Relaxed structures: amorphous SiO2/HfO2 with an oxide layer of 50% B and 50% Te

Each slab has the added oxide between SiO2 below and HfO2 above. Learned potentials melted, quenched and relaxed it. DFT then relaxed only its middle, for up to 12 steps.

A slab (B4Hf24O110Si24Te4), relaxed in r2SCAN:
166
Lattice="10.5 0 0 0 10.5 0 0 0 30" pbc="T T F"
O 3.78 10.468 5.485
O 1.109 0.936 5.564
O 6.567 9.819 5.744
O 9.047 0.356 5.774
O 8.426 7.992 5.902
Si 2.573 0.771 6.245
Si 8.095 9.594 6.276
Si 10.237 1.318 6.399
O 10.096 2.97 6.409
O 6.473 6.124 6.401
Si 5.128 10.182 6.409
O 3.135 2.263 6.583
O 8.878 5.301 6.648
Si 7.968 6.648 6.758
O 5.051 3.951 6.928
O 5.435 1.147 7.091
O 4.681 8.892 7.294
Si 4.541 2.48 7.379
Si 9.962 4.317 7.371
Si 5.628 5.337 7.552
O 0.673 5.413 7.651
O 2.347 10.496 7.68
O 8.275 9.634 7.889
O 10.433 0.871 7.954
O 2.32 7.533 8.069
O 4.578 6.407 8.159
O 7.896 7.128 8.327
Si 3.906 7.888 8.308
Si 0.96 6.769 8.545
O 10.276 7.886 8.532
Si 1.273 0.52 8.785
O 9.624 3.639 8.818
O 6.603 4.826 8.75
Si 8.754 8.41 8.841
O 4.354 2.448 8.986
O 1.855 1.831 9.52
O 4.082 8.338 9.853
Te 8.01 4.78 10.006
O 1.145 9.924 9.966
Si 3.164 2.602 10.059
O 1.03 6.22 10.086
O 2.697 4.123 10.26
O 8.596 8.877 10.331
O 7.413 3.035 10.494
Si 1.985 5.332 11.049
O 9.046 0.976 11.213
O 6.838 5.821 11.343
Si 3.778 7.796 11.361
O 3.721 1.974 11.461
O 3.186 6.306 11.485
Si 9.02 9.857 11.528
Si 1.39 9.792 11.565
Si 8.077 2.209 11.73
O 2.612 8.804 11.935
O 10.439 9.33 12.133
O 5.141 7.73 12.206
O 1.649 0.692 12.334
O 1.156 4.785 12.339
O 7.831 9.624 12.546
O 8.822 3.359 12.591
O 6.937 1.532 12.67
Si 6.265 6.604 12.656
Si 2.938 1.561 12.814
Si 7.303 0.225 13.561
O 2.424 2.85 13.605
O 7.343 7.465 13.579
O 3.732 0.605 13.847
Si 1.382 4.066 13.792
O 5.839 5.59 13.87
Si 8.939 3.793 14.176
O 0.026 3.442 14.45
O 6.087 10.149 14.384
O 8.579 0.508 14.543
O 8.783 5.343 14.526
O 2.106 5.121 14.773
O 7.752 3.056 15.001
Si 4.764 0.268 15.065
Hf 7.227 6.356 15.147
Te 1.077 10.234 15.343
B 1.942 6.063 15.731
B 8.748 0.547 15.89
O 5.13 1.554 15.926
O 4.232 9.497 15.938
O 0.63 6.372 16.09
O 1.97 1.049 16.268
O 2.986 6.669 16.319
O 9.946 10.478 16.352
O 5.497 6.501 16.531
Hf 6.642 2.7 16.616
O 1.685 8.991 16.632
O 7.913 1.073 16.808
O 4.851 4.161 16.908
O 7.846 7.45 16.879
B 5.003 5.467 17.235
Hf 4.073 8.071 17.222
O 7.665 4.263 17.433
Te 0.148 7.435 17.61
B 7.11 7.46 18.012
Hf 2.146 0.301 18.263
O 6.062 8.395 18.265
O 0.294 1.75 18.592
O 5.664 2.459 18.637
O 4.601 5.759 18.585
O 10.207 5.767 18.628
O 2.795 2.14 18.69
O 1.706 7.242 18.664
Hf 3.995 3.643 18.836
O 3.69 9.447 18.775
O 0.586 9.618 18.832
Te 9.223 0.613 19.065
Hf 8.664 4.472 19.088
O 7.364 6.524 19.054
O 8.356 2.355 19.323
O 2.239 4.23 19.935
O 7.201 0.189 20.011
Hf 5.543 9.507 20.074
Hf 1.206 2.404 20.297
Hf 5.892 5.824 20.313
Hf 1.119 5.924 20.32
O 2.034 0.497 20.397
Hf 6.524 2.145 20.376
O 7.279 4.301 20.483
Hf 1.442 8.922 20.547
O 4.808 4.038 20.68
O 10.228 4.079 20.66
O 4.889 0.752 20.791
O 9.947 0.799 20.809
O 5.183 7.647 20.791
O 10.333 7.625 20.772
O 2.465 7.323 20.947
O 0.784 2.356 22.411
O 6.037 2.356 22.417
O 0.787 5.852 22.409
O 6.037 5.857 22.417
O 0.786 9.353 22.411
O 6.04 9.353 22.415
O 3.512 2.358 22.613
O 8.757 2.357 22.605
O 3.51 5.859 22.611
O 8.76 5.859 22.604
O 3.509 9.36 22.613
O 8.761 9.357 22.605
Hf 4.625 0.608 22.904
Hf 9.875 0.608 22.893
Hf 4.626 4.11 22.902
Hf 9.874 4.108 22.891
Hf 4.624 7.61 22.903
Hf 9.876 7.608 22.892
Hf 2.038 2.357 23.997
Hf 7.291 2.355 23.999
Hf 2.038 5.855 23.997
Hf 7.293 5.858 23.998
Hf 2.036 9.356 23.998
Hf 7.293 9.354 23.999
O 0.745 0.607 24.366
O 3.185 0.608 24.428
O 5.999 0.607 24.373
O 8.441 0.606 24.42
O 0.744 4.108 24.365
O 3.186 4.108 24.425
O 5.998 4.11 24.374
O 8.439 4.108 24.417
O 0.744 7.607 24.366
O 3.184 7.608 24.426
O 5.998 7.612 24.373
O 8.441 7.606 24.422

A slab (B4Hf24O110Si24Te4), relaxed in r2SCAN:
166
Lattice="10.5 0 0 0 10.5 0 0 0 29" pbc="T T F"
O 0.8 4.905 5.024
O 2.121 7.28 5.008
O 3.674 9.359 5.314
O 4.831 1.484 5.418
O 0.813 2.128 5.37
O 10.127 7.461 5.38
O 3.021 3.514 5.485
Si 0.868 6.426 5.592
O 6.137 9.443 5.649
Si 1.425 3.586 5.773
O 0.05 10.174 5.783
Si 4.831 10.38 5.892
Si 3.241 7.932 5.98
Si 4.372 2.923 6.174
O 5.405 4.219 6.158
O 4.287 6.705 6.165
Si 9.913 8.779 6.333
O 6.742 6.724 6.401
Si 0.687 0.964 6.52
Si 6.857 8.357 6.645
O 8.355 8.876 6.563
Si 5.452 5.758 6.772
O 1.055 6.288 7.211
O 2.126 0.716 7.262
O 1.073 3.748 7.348
O 2.691 8.242 7.498
O 4.603 10.493 7.484
O 10.264 1.556 7.743
O 4.023 2.496 7.717
O 0.096 8.623 7.795
Si 3.498 0.993 8.115
Si 1.317 7.613 8.101
O 6.269 8.581 8.131
O 5.309 5.519 8.378
Si 0.381 2.865 8.503
O 6.755 0.59 9.035
O 6.639 3.33 9.281
O 9.775 3.776 9.289
Si 6.508 9.513 9.436
O 3.455 0.699 9.691
O 1.458 2.462 9.656
Si 5.805 4.69 9.657
O 1.377 7.265 9.655
Si 6.974 1.882 9.977
O 7.822 9.082 10.286
O 5.184 9.327 10.351
O 8.491 1.95 10.523
O 6.619 5.842 10.455
O 4.609 4.18 10.604
Si 9.247 3.353 10.78
Si 3.822 10.075 10.819
O 2.611 9.054 11.017
Si 1.313 8.104 11.05
O 10.411 8.925 11.087
O 6.083 1.674 11.284
Si 1.437 2.603 11.274
Si 8.856 8.621 11.438
O 8.364 4.406 11.594
O 8.722 7.006 11.572
Si 7.636 5.834 11.702
O 0.001 3.14 11.755
O 2.425 3.742 11.833
O 1.667 1.171 11.982
Si 3.983 4.046 12.075
O 4.136 0.291 12.236
O 1.403 7.014 12.232
Si 5.239 1.41 12.609
O 4.103 5.442 12.876
O 8.461 9.276 12.872
O 4.577 2.843 12.984
O 6.856 5.926 13.116
O 9.869 0.615 13.326
Te 1.224 0.765 13.841
O 6.084 0.833 13.819
Te 0.954 6.008 13.792
B 9.142 10.035 13.798
O 1.605 9.526 13.873
Te 5.256 6.423 14.072
O 10.114 7.081 14.449
O 2.441 6.693 14.757
B 6.669 0.844 15.048
O 9.076 9.778 15.137
O 5.473 5.285 15.434
O 7.454 1.832 15.513
O 0.36 4.077 15.565
O 6.472 10.258 15.897
O 3.845 8.531 15.974
B 10.391 3.059 16.098
Si 2.596 7.511 16.216
Hf 9.743 8.126 16.233
O 9.955 1.93 16.532
O 3.549 1.113 16.588
O 1.166 8.161 16.572
Te 5.52 3.292 16.943
Hf 4.722 9.996 16.948
O 8.648 6.77 17.028
Hf 8.35 0.779 17.088
O 3.071 6.429 17.282
B 2.756 0.936 17.729
O 9.125 9.482 17.722
O 5.989 1.481 17.872
O 6.908 4.097 17.935
O 4.364 3.999 18.203
O 2.9 10.118 18.224
O 2.077 1.871 18.373
O 5.665 9.477 18.63
Hf 7.996 5.915 18.709
O 9.357 4.454 18.902
O 8.789 1.149 18.971
Hf 2.864 6.173 19.213
O 5.989 6.341 19.167
O 1.614 4.692 19.514
O 1.463 7.548 19.451
O 8.104 7.779 19.711
Hf 9.076 9.598 19.812
Hf 5.648 0.964 19.912
Hf 5.654 4.125 19.997
Hf 2.336 9.184 20.04
Hf 2.163 2.955 20.077
Hf 8.987 3.014 20.124
O 3.925 7.779 20.095
Hf 5.906 8.126 20.103
O 4.311 2.421 20.193
O 6.951 2.439 20.285
O 0.338 2.429 20.538
O 0.45 9.997 20.471
O 7.51 4.904 20.597
O 3.996 5.077 20.617
O 7.258 10.145 20.582
O 4.049 10.326 20.64
O 2.208 3.73 22.177
O 5.706 3.732 22.178
O 9.207 3.726 22.18
O 2.208 8.978 22.192
O 5.706 8.979 22.193
O 9.207 8.975 22.191
O 2.208 1.004 22.38
O 5.711 1.004 22.382
O 9.208 0.999 22.385
O 2.207 6.256 22.377
O 5.713 6.256 22.382
O 9.21 6.254 22.378
Hf 0.458 5.141 22.662
Hf 3.959 5.144 22.662
Hf 7.46 5.142 22.666
Hf 0.459 10.39 22.676
Hf 3.958 10.391 22.676
Hf 7.457 10.389 22.678
Hf 2.209 2.48 23.762
Hf 5.709 2.48 23.763
Hf 9.209 2.475 23.764
Hf 2.209 7.723 23.772
Hf 5.71 7.725 23.773
Hf 9.21 7.722 23.772
O 0.461 3.77 24.133
O 3.955 3.772 24.133
O 7.455 3.769 24.135
O 0.459 9.017 24.148
O 3.957 9.017 24.148
O 7.454 9.016 24.149
O 0.459 1.332 24.194
O 3.959 1.333 24.193
O 7.459 1.331 24.198
O 0.458 6.576 24.193
O 3.958 6.577 24.192
O 7.464 6.576 24.196

A slab (B4Hf24O110Si24Te4), relaxed in r2SCAN:
166
Lattice="10.5 0 0 0 10.5 0 0 0 29" pbc="T T F"
O 8.537 1.519 5.082
O 7.627 9.33 5.118
O 7.318 6.586 5.184
O 9.685 7.836 5.314
O 0.241 3.421 5.424
O 8.149 4.062 5.357
O 1.026 5.926 5.588
Si 9.214 2.897 5.741
O 5.529 4.662 5.729
Si 8.112 7.9 5.748
Si 7.677 0.293 5.812
Si 7.079 5.138 5.918
O 2.837 4.144 5.976
O 6.146 0.677 6.246
Si 1.261 4.443 6.226
Si 0.442 7.311 6.167
O 1.574 8.473 6.432
Si 4.309 4.074 6.654
O 4.557 2.524 6.967
O 8.451 0.153 7.23
O 9.367 2.627 7.339
O 7.882 7.853 7.369
O 7.405 5.312 7.51
Si 5.653 1.527 7.565
O 10.353 6.924 7.617
O 3.285 7.091 7.73
O 0.984 4.418 7.845
Si 2.449 8.462 7.816
Si 8.473 1.536 8.099
O 4.376 4.827 8.089
O 7.002 2.208 8.168
O 3.362 9.729 8.164
Si 7.291 6.694 8.358
O 5.745 7.101 8.506
Si 4.351 6.326 8.665
O 5.082 0.83 8.874
Si 10.489 7.886 8.992
O 1.54 8.287 9.132
O 9.805 9.344 9.08
Si 0.838 4.387 9.432
O 9.099 1.296 9.546
Si 4.219 10.129 9.469
O 9.788 4.522 9.918
O 7.703 6.257 9.858
O 1.584 5.705 10.029
O 1.581 3.097 10.087
O 5.271 9.056 10.095
Si 9.237 10.339 10.219
O 4.043 6.182 10.27
O 9.948 7.126 10.279
Si 9.07 5.813 10.599
O 7.78 9.786 10.57
O 3.349 0.073 10.759
Si 2.717 5.884 11.168
Si 6.349 9.559 11.217
O 10.109 0.066 11.54
O 3.879 2.427 11.501
Si 2.344 2.951 11.524
O 5.757 0.464 11.788
Si 4.188 0.89 11.931
O 2.581 4.505 12.046
O 8.847 5.531 12.192
O 2.737 7.162 12.217
O 1.465 1.823 12.343
O 6.583 8.418 12.342
O 0.374 6.904 12.585
Si 0.684 0.419 12.683
O 1.524 9.499 12.759
Si 1.537 7.914 13.044
Te 5.408 7.163 13.196
O 3.738 0.646 13.429
Si 9.939 5.835 13.379
O 0.176 4.548 13.994
O 4.366 8.506 13.989
O 0.011 0.69 14.134
O 6.569 6.683 14.514
O 8.43 10.189 14.46
O 9.48 6.76 14.649
O 1.243 7.859 14.715
B 9.42 0.484 14.965
Hf 4.181 10.258 15.139
B 10.394 7.55 15.232
O 6.203 10.332 15.252
B 7.45 9.818 15.351
Te 0.41 3.264 15.616
O 2.311 0.376 15.908
O 2.235 3.494 16.029
O 9.286 1.042 16.198
O 4.532 1.645 16.25
O 7.75 8.899 16.331
Te 6.336 2.291 16.431
O 10.219 8.213 16.367
O 3.647 8.787 16.497
Te 6.172 7.7 16.709
Hf 1.608 9.106 16.653
O 9.919 4.327 16.802
Hf 2.75 1.933 17.407
O 6.133 3.774 17.552
O 0.801 2.147 17.662
O 7.532 6.834 17.736
O 6.663 1.337 17.981
O 1.987 7.634 17.975
O 5.729 9.241 17.972
O 0.254 9.84 18.052
O 4.993 6.752 18.208
Hf 9.629 1.2 18.332
Hf 9.172 8.301 18.385
O 10.116 6.529 18.456
O 2.825 10.442 18.54
Hf 3.821 8.413 18.64
O 3.655 3.122 18.752
Hf 9.325 4.695 18.756
O 8.401 10.2 18.915
O 8.543 2.75 19.016
B 3.767 4.333 19.396
O 2.809 5.273 19.445
Hf 6.5 2.997 19.523
O 7.572 4.925 19.719
Hf 1.315 6.565 19.735
Hf 6.426 6.573 19.698
Hf 6.59 9.96 19.699
O 7.729 8.077 19.863
Hf 1.323 9.9 19.867
O 0.09 1.008 20.125
O 5.031 4.577 20.051
O 10.475 8.338 20.148
O 5.662 1.245 20.215
O 0.087 4.822 20.204
O 2.585 8.254 20.247
O 5.227 8.357 20.246
O 1.226 2.996 21.876
O 6.473 3.001 21.855
O 1.224 6.5 21.878
O 6.471 6.505 21.857
O 1.226 10.003 21.877
O 6.471 10.011 21.853
O 3.944 3.003 22.059
O 9.198 2.997 22.063
O 3.942 6.504 22.055
O 9.199 6.501 22.066
O 3.942 10.004 22.057
O 9.198 10 22.061
Hf 5.061 1.254 22.338
Hf 5.06 4.754 22.338
Hf 5.059 8.255 22.336
Hf 10.316 1.249 22.358
Hf 10.313 4.749 22.36
Hf 10.314 8.252 22.36
Hf 7.721 2.999 23.444
Hf 7.722 6.502 23.445
Hf 7.722 10.003 23.442
Hf 2.48 3 23.457
Hf 2.481 6.502 23.458
Hf 2.481 10.002 23.458
O 1.185 1.253 23.835
O 6.429 1.258 23.814
O 1.184 4.751 23.834
O 6.428 4.756 23.812
O 1.185 8.253 23.835
O 6.429 8.261 23.807
O 8.871 1.248 23.877
O 3.63 1.251 23.875
O 8.868 4.749 23.876
O 3.628 4.753 23.873
O 3.629 8.252 23.874
O 8.869 8.252 23.878

A slab (B4Hf24O110Si24Te4), relaxed in r2SCAN:
166
Lattice="10.5 0 0 0 10.5 0 0 0 29" pbc="T T F"
O 0.289 7.352 5.09
O 8.168 8.371 5.089
O 7.539 0.433 5.248
O 5.524 9.154 5.22
O 8.546 5.795 5.298
O 2.95 8.216 5.295
O 7.878 3.098 5.624
Si 9.219 7.242 5.623
Si 7.068 9.426 5.69
Si 4.06 9.236 5.949
O 3.415 0.221 5.951
O 9.895 1.526 6.017
O 10.325 4.081 5.995
Si 1.636 7.568 6.016
Si 8.265 1.59 6.125
O 1.94 2.366 6.144
Si 8.732 4.411 6.117
Si 0.412 2.685 6.56
O 2.099 6.208 6.789
Si 2.875 1.327 6.994
O 9.375 7.399 7.24
O 1.203 8.597 7.206
O 7.112 9.356 7.322
O 4.313 8.902 7.501
O 4.19 2.051 7.64
O 7.849 1.303 7.704
O 8.316 4.594 7.66
Si 10.303 8.498 8.004
O 9.588 9.929 7.954
O 1.874 0.763 8.184
O 0.317 2.795 8.189
O 5.764 4.244 8.19
O 3.12 4.274 8.214
Si 2.657 5.803 8.264
Si 8.041 10.284 8.29
Si 4.426 3.384 8.543
O 3.954 6.67 8.72
Si 7.254 4.357 8.838
Si 4.492 8.163 8.901
Si 1.097 1.791 9.204
O 6.001 7.976 9.412
O 1.548 6.055 9.452
O 10.414 8.121 9.539
O 7.424 5.69 9.729
O 7.643 3.136 9.868
O 7.649 9.882 9.85
O 3.709 9.042 10.024
O 4.716 3.101 10.088
O 10.489 1.106 10.16
O 2.144 2.512 10.18
Si 0.576 6.949 10.409
Si 6.84 8.639 10.613
O 9.885 5.989 10.947
Si 8.261 5.972 11.076
O 4.443 0.802 11.283
O 7.761 7.521 11.393
Si 4.193 9.727 11.414
Si 4.798 2.344 11.489
Si 7.743 3.053 11.499
O 1.289 7.727 11.622
O 5.716 9.141 11.721
Si 10.346 1.228 11.773
Te 1.97 3.704 11.876
O 8.854 1.934 11.973
O 8.004 4.617 12.003
O 6.296 2.555 12.092
O 0.338 10.246 12.281
O 0.854 2.31 12.502
O 3.676 3.041 12.457
O 2.99 9.494 12.484
Si 1.407 9.031 12.598
O 1.796 4.546 13.639
O 1.064 8.546 14.1
O 8.058 10.304 14.124
B 2.694 5.231 14.43
O 2.86 6.572 14.362
O 7.89 7.107 14.634
B 8.584 0.902 14.828
O 9.887 1.156 14.81
Te 6.769 9.114 14.879
O 2.535 1.851 15.314
O 5.532 0.113 15.35
O 3.429 4.495 15.355
B 7.908 6.123 15.426
O 7.778 1.792 15.552
Te 2.108 7.982 15.62
Si 2.726 3.233 16.117
Hf 0.827 1.206 16.216
Te 5.98 1.787 16.172
O 7.86 5.117 16.178
O 1.043 9.699 16.438
O 1.009 6.792 16.507
O 7.567 9.113 16.523
O 1.199 3.544 16.596
O 3.613 3.077 17.48
O 6.457 0.984 17.817
O 2.151 0.984 17.91
O 10.033 1.065 17.89
O 6.271 3.486 17.947
Hf 0.721 5.023 18.032
O 9.616 3.724 18.137
O 6.032 6.046 18.132
O 9.496 6.203 18.079
O 2.779 5.702 18.204
Hf 7.909 4.785 18.345
Hf 4.54 4.655 18.466
O 9.587 9.057 18.454
Hf 1.002 9.844 18.534
Hf 7.679 9.767 18.476
O 3.046 8.98 18.556
O 5.63 9.091 18.63
B 4.314 9.407 19.317
O 1.191 3.237 19.448
Hf 2.741 1.935 19.522
Hf 9.878 2.226 19.527
Hf 6.325 2.105 19.634
Hf 2.655 7.203 19.686
Hf 6.023 7.308 19.721
Hf 9.614 7.378 19.677
O 4.488 3.079 19.846
O 7.952 3.181 19.837
O 4.27 0.296 19.887
O 0.963 8.323 19.898
O 7.755 8.337 19.874
O 7.822 0.611 19.994
O 0.822 5.867 19.97
O 0.917 0.683 20.12
O 4.412 5.822 20.138
O 7.848 5.855 20.081
O 4.314 8.346 20.342
O 2.635 1.708 21.742
O 6.131 1.705 21.741
O 9.634 1.703 21.741
O 2.627 6.957 21.737
O 6.134 6.954 21.739
O 9.636 6.954 21.739
O 2.632 4.43 21.932
O 6.134 4.428 21.933
O 9.634 4.425 21.928
O 2.634 9.682 21.933
O 6.133 9.678 21.931
O 9.634 9.678 21.93
Hf 0.884 0.298 22.224
Hf 4.384 0.299 22.225
Hf 7.884 0.296 22.223
Hf 0.882 5.548 22.221
Hf 4.383 5.546 22.22
Hf 7.885 5.545 22.221
Hf 2.633 2.963 23.325
Hf 6.133 2.961 23.324
Hf 9.634 2.961 23.323
Hf 2.632 8.211 23.321
Hf 6.133 8.211 23.321
Hf 9.634 8.21 23.322
O 0.884 1.67 23.696
O 4.384 1.671 23.697
O 7.883 1.669 23.693
O 0.883 6.919 23.695
O 4.379 6.921 23.688
O 7.885 6.919 23.691
O 7.883 9.36 23.75
O 0.881 4.112 23.75
O 4.383 4.113 23.75
O 7.885 4.112 23.751
O 0.882 9.361 23.751
O 4.384 9.361 23.75

A slab (B4Hf24O110Si24Te4), relaxed in r2SCAN:
166
Lattice="10.5 0 0 0 10.5 0 0 0 30" pbc="T T F"
O 8.62 4.161 5.497
O 5.714 4.137 5.689
O 0.747 5.16 5.655
O 2.702 7.331 5.782
O 5.277 7.773 5.969
O 3.892 2.138 6.117
O 7.341 6.293 6.106
Si 7.195 4.681 6.167
Si 10.064 4.243 6.317
O 3.81 9.864 6.294
O 3.202 4.806 6.405
Si 2.022 5.938 6.372
Si 4.367 3.67 6.54
Si 3.845 8.242 6.537
O 0.061 2.708 6.666
Si 6.628 7.547 6.823
O 7.486 8.92 6.755
O 9.301 0.423 6.935
Si 3.911 0.792 7.075
Si 8.727 9.537 7.586
O 7.202 4.192 7.705
O 9.757 8.275 7.668
Si 9.943 1.676 7.79
O 9.688 4.899 7.768
O 1.394 6.51 7.755
O 2.667 0.768 8.086
O 5.21 1.019 8.071
O 4.679 3.568 8.129
O 3.847 7.892 8.141
O 6.277 7.185 8.39
Si 0.535 7.675 8.475
Si 8.517 4.153 8.625
O 8.979 2.593 8.742
O 1.433 8.998 8.719
O 0.371 0.977 8.921
O 8.257 10.079 9.037
Si 1.675 0.043 9.123
Si 5.148 2.332 9.058
Si 4.896 7.31 9.247
O 6.536 2.609 9.862
O 8.26 5.009 9.931
O 4.251 5.966 9.945
O 10.493 7.054 9.856
O 4.046 2.214 10.232
O 2.407 0.055 10.533
O 5.039 8.352 10.489
Si 8.528 10.019 10.673
O 10.079 10.003 11.108
O 7.732 0.803 11.349
O 1.85 5.892 11.27
O 7.956 8.593 11.285
Si 7.053 2.269 11.375
Si 3.445 5.689 11.356
Si 0.425 6.693 11.371
Si 8.387 5.016 11.52
Si 4.153 2.622 11.788
O 3.789 4.201 11.939
O 9.847 5.57 11.945
O 8.01 3.479 11.956
Si 2.624 0.096 12.105
O 7.289 6.098 12.095
Si 4.665 8.271 12.074
O 5.687 2.308 12.304
O 0.445 8.023 12.258
O 3.968 6.84 12.389
B 0.086 9.473 12.382
Si 7.448 7.681 12.503
O 3.804 9.55 12.523
O 3.161 1.59 12.569
O 1.269 10.229 12.848
O 6.021 8.299 12.955
O 9.581 9.705 13.445
O 8.309 7.549 13.904
Si 9.322 8.654 14.612
O 1.493 3.328 14.697
O 0.156 7.951 15.144
Te 1.481 1.372 15.168
Te 5.681 0.531 15.306
O 7.409 1.163 15.412
Te 7.42 5.61 15.396
B 2 4.218 15.57
O 6.139 7.051 15.598
O 10.193 1.37 15.718
O 3.315 4.254 15.991
O 8.531 9.209 15.954
O 1.158 5.198 16.082
O 3.166 7.266 16.087
O 4.889 1.939 16.189
O 6.084 4.586 16.18
O 1.865 10.145 16.33
Hf 1.51 8.169 16.517
Hf 4.486 5.945 16.602
Hf 8.776 0.598 16.897
O 2.093 2.018 16.873
O 8.293 6.472 16.859
O 5.833 9.873 16.873
B 0.706 5.415 17.329
Hf 6.934 8.024 17.382
Hf 3.793 2.867 17.739
O 0.41 6.714 17.708
O 5.274 7.07 18.138
O 7.644 1.674 18.157
O 0.389 4.505 18.287
O 3.975 4.87 18.297
O 7.815 9.684 18.336
Hf 2.046 0.451 18.421
O 4.033 0.734 18.358
O 10.335 0.715 18.419
O 1.484 8.945 18.4
Hf 6.024 0.601 18.729
O 7.958 4.568 18.664
O 5.505 2.691 19.039
Hf 9.328 6.114 19.03
O 2.348 2.541 19.203
O 7.636 7.333 19.218
B 9.996 1.04 19.733
Te 7.116 3.482 19.889
Hf 4.286 5.978 19.936
Hf 1.022 3.751 20.145
O 9.954 7.83 20.09
O 10.143 2.275 20.212
O 3.132 7.519 20.161
Hf 8.207 8.988 20.222
Hf 1.463 8.474 20.324
O 2.189 10.338 20.409
O 6.103 5.058 20.542
O 6.461 10.274 20.477
O 2.656 4.991 20.618
O 9.927 5.126 20.617
O 9.589 10.486 20.553
O 0.976 3.823 22.273
O 4.474 3.828 22.271
O 7.983 3.822 22.273
O 0.979 9.072 22.281
O 4.478 9.076 22.279
O 7.987 9.071 22.282
O 0.975 1.1 22.476
O 4.476 1.102 22.471
O 7.979 1.098 22.475
O 0.977 6.35 22.474
O 4.479 6.354 22.466
O 7.98 6.351 22.471
Hf 2.728 5.24 22.755
Hf 6.228 5.241 22.754
Hf 9.729 5.237 22.759
Hf 2.725 10.488 22.763
Hf 6.227 10.489 22.763
Hf 9.729 10.486 22.767
Hf 0.976 2.577 23.861
Hf 4.476 2.578 23.855
Hf 7.977 2.575 23.859
Hf 0.979 7.823 23.865
Hf 4.48 7.824 23.861
Hf 7.982 7.822 23.864
O 2.725 3.873 24.23
O 6.225 3.871 24.225
O 9.726 3.871 24.235
O 2.727 9.12 24.237
O 6.23 9.12 24.235
O 9.732 9.118 24.244
O 2.727 1.432 24.285
O 6.225 1.431 24.283
O 9.725 1.429 24.289
O 2.732 6.677 24.283
O 6.229 6.678 24.282
O 9.728 6.676 24.287
